Relaxed point defects in CaBe2P2 (P-3m1)

Each is one defect in a periodic cell, named by the atoms that it adds and removes. Nearby atoms may have rearranged, and its site needn't be the most stable one. Unless it was free, the lattice is the bulk crystal's, which may come from another functional.

One interstitial Be atom (Be49Ca24P48, charge +2), relaxed in r2SCAN+rVV10:
121
Lattice="11.2029 6.468 0 0 12.936 0 0 0 13.1743" pbc="T T T"
P 3.756 2.168 1.843
P 0.001 8.601 1.844
P 7.451 8.635 1.846
P 0.001 2.11 1.893
P 1.862 5.379 1.871
P 5.614 5.391 1.872
P 9.377 5.413 1.894
P 3.73 8.634 1.871
P 9.341 11.848 1.871
P 1.828 11.881 1.895
P 5.591 11.858 1.871
P 7.477 15.102 1.871
Be 9.259 7.592 2.438
Be 0.003 10.684 2.435
Be 1.953 14.062 2.434
Be 0.003 4.337 2.531
Be 3.738 4.322 2.487
Be 1.879 7.538 2.488
Be 5.596 7.542 2.488
Be 3.762 10.765 2.532
Be 7.47 10.788 2.488
Be 5.615 14.009 2.488
Be 9.33 14.007 2.488
Be 7.45 17.234 2.532
Be 0.016 12.93 3.276
Be 3.755 2.168 4.056
Be 1.874 5.394 4.1
Be 5.59 5.394 4.101
Be 3.734 8.613 4.101
Be 7.443 8.637 4.06
Be 5.61 11.862 4.101
Be 9.326 11.864 4.101
Be 7.467 15.082 4.101
Be 11.201 15.065 4.058
Be 9.256 5.347 4.153
Be 11.196 8.714 4.153
Be 1.948 11.808 4.156
P 0 4.331 4.743
P 3.728 4.3 4.716
P 5.612 7.545 4.718
P 9.371 7.524 4.695
P 1.863 7.553 4.717
P 0.002 10.823 4.694
P 3.755 10.767 4.744
P 7.474 10.771 4.718
P 1.829 13.989 4.692
P 5.591 14.012 4.716
P 9.342 14.023 4.717
P 7.451 17.237 4.743
Ca -0.001 -0.001 6.647
Ca 5.59 3.227 6.609
Ca 1.872 3.25 6.616
Ca 0 6.48 6.609
Ca 3.734 6.467 6.595
Ca 7.45 6.465 6.617
Ca 1.88 9.687 6.616
Ca 5.612 9.695 6.61
Ca 9.328 9.719 6.617
Ca 3.752 12.931 6.616
Ca 7.468 12.936 6.595
Ca 9.324 16.156 6.616
P -0.001 2.158 8.46
P 3.73 2.154 8.459
P 1.866 5.393 8.461
P 5.598 5.388 8.461
P 9.333 5.389 8.46
P 0 8.628 8.459
P 3.736 8.623 8.461
P 7.471 8.622 8.46
P 1.869 11.857 8.459
P 5.603 11.856 8.461
P 9.335 11.861 8.461
P 7.465 15.091 8.461
Be 0.001 4.317 9.073
Be 3.734 4.313 9.075
Be 1.871 7.546 9.075
Be 5.602 7.543 9.075
Be 9.335 7.547 9.073
Be 0.002 10.778 9.073
Be 3.74 10.777 9.073
Be 7.472 10.781 9.075
Be 1.87 14.014 9.072
Be 5.603 14.011 9.075
Be 9.335 14.015 9.075
Be 7.466 17.245 9.073
Be -0.001 2.157 10.688
Be 3.739 2.159 10.688
Be 1.869 5.388 10.687
Be 5.601 5.392 10.687
Be 9.334 5.389 10.688
Be 0 8.618 10.688
Be 3.732 8.622 10.687
Be 7.463 8.626 10.689
Be 1.869 11.856 10.688
Be 5.602 11.86 10.687
Be 9.333 11.856 10.687
Be 7.471 15.09 10.687
P 0.001 4.306 11.302
P 3.739 4.313 11.301
P 1.868 7.541 11.301
P 5.601 7.547 11.302
P 9.334 7.547 11.302
P 0.002 10.776 11.301
P 3.733 10.781 11.303
P 7.468 10.78 11.301
P 1.871 14.014 11.301
P 5.606 14.015 11.301
P 9.338 14.01 11.301
P 7.474 17.249 11.302
Ca 1.88 3.247 13.145
Ca 7.452 6.472 13.146
Ca 1.875 9.683 13.145
Ca 9.324 9.715 13.146
Ca 0.002 12.935 13.111
Ca 3.754 12.939 13.145
Ca 9.332 16.152 13.145
Ca 5.615 3.241 13.153
Ca 0.001 6.453 13.153
Ca 3.736 6.468 13.168
Ca 5.593 9.707 13.154
Ca 7.47 12.935 13.168

One Ca vacancy (Be48Ca23P48, charge -2), relaxed in r2SCAN+rVV10:
119
Lattice="11.2029 6.468 0 0 12.936 0 0 0 13.1743" pbc="T T T"
Ca 1.818 3.162 0
Ca 5.602 3.236 0
Ca -0.001 6.466 0
Ca 3.733 6.468 0
Ca 9.378 9.626 -0.001
Ca 5.598 9.703 0
Ca 1.83 9.78 0.001
Ca 3.647 12.937 0.003
Ca 7.468 12.936 0.001
Ca 9.377 16.245 0.001
P 3.735 2.16 1.875
P 1.861 5.379 1.866
P 5.613 5.393 1.866
P 9.354 5.4 1.888
P 3.724 8.634 1.867
P 7.463 8.627 1.873
P 11.2 8.602 1.887
P 9.338 11.846 1.866
P 1.844 11.872 1.887
P 5.588 11.863 1.867
P 7.476 15.102 1.867
P 11.201 15.088 1.874
Be 1.834 1.06 2.464
Be 0 4.261 2.499
Be 3.739 4.316 2.475
Be 7.513 4.337 2.499
Be 1.868 7.542 2.475
Be 5.598 7.548 2.474
Be 9.371 7.525 2.461
Be 0.001 10.818 2.464
Be 3.69 10.807 2.499
Be 7.465 10.783 2.475
Be 5.605 14.017 2.476
Be 9.336 14.009 2.475
Be 3.721 2.15 4.101
Be 1.859 5.391 4.095
Be 5.603 5.385 4.095
Be 9.322 5.382 4.08
Be 3.736 8.63 4.095
Be 7.478 8.618 4.1
Be 11.201 8.639 4.079
Be 1.877 11.852 4.08
Be 5.596 11.853 4.096
Be 9.34 11.859 4.096
Be 7.463 15.097 4.096
Be 11.202 15.105 4.101
P 1.87 1.08 4.73
P 0 4.326 4.742
P 3.734 4.314 4.715
P 7.457 4.304 4.742
P 1.871 7.546 4.715
P 5.601 7.544 4.715
P 9.334 7.546 4.728
P 0.002 10.776 4.73
P 3.746 10.773 4.742
P 7.471 10.782 4.716
P 5.603 14.011 4.716
P 9.334 14.014 4.716
Ca -0.001 0.001 6.588
Ca 1.864 3.233 6.588
Ca 5.602 3.233 6.588
Ca 0 6.468 6.588
Ca 3.734 6.469 6.587
Ca 7.471 6.467 6.587
Ca 1.866 9.704 6.588
Ca 5.599 9.703 6.588
Ca 9.337 9.7 6.587
Ca 3.732 12.936 6.588
Ca 7.467 12.937 6.588
Ca 9.335 16.172 6.587
P 3.745 2.163 8.434
P 9.333 5.388 8.445
P 7.456 8.631 8.433
P 11.2 8.628 8.446
P 1.868 11.858 8.447
P 11.201 15.079 8.433
P 1.868 5.391 8.459
P 5.598 5.393 8.459
P 3.731 8.622 8.459
P 5.601 11.861 8.46
P 9.331 11.858 8.46
P 7.469 15.09 8.46
Be 1.879 1.086 9.096
Be 0 4.299 9.074
Be 3.738 4.307 9.079
Be 7.481 4.318 9.074
Be 1.861 7.546 9.079
Be 5.605 7.551 9.079
Be 9.324 7.552 9.096
Be 0.001 10.766 9.096
Be 3.724 10.786 9.075
Be 7.466 10.774 9.08
Be 5.6 14.019 9.08
Be 9.343 14.013 9.08
Be 3.688 2.13 10.677
Be 1.865 5.395 10.7
Be 5.596 5.387 10.699
Be 9.367 5.407 10.71
Be 3.736 8.622 10.7
Be 7.511 8.598 10.677
Be 11.199 8.586 10.711
Be 1.831 11.88 10.714
Be 5.603 11.856 10.701
Be 9.333 11.863 10.7
Be 7.463 15.089 10.7
Be 11.201 15.143 10.677
P 1.846 1.068 11.288
P 0 4.317 11.301
P 3.726 4.302 11.309
P 5.613 7.541 11.308
P 9.357 7.531 11.289
P 1.863 7.558 11.309
P 0.001 10.802 11.288
P 3.738 10.777 11.301
P 7.477 10.77 11.309
P 5.588 14.011 11.31
P 9.34 14.025 11.309
P 7.465 17.244 11.3
Ca 7.555 6.461 13.172
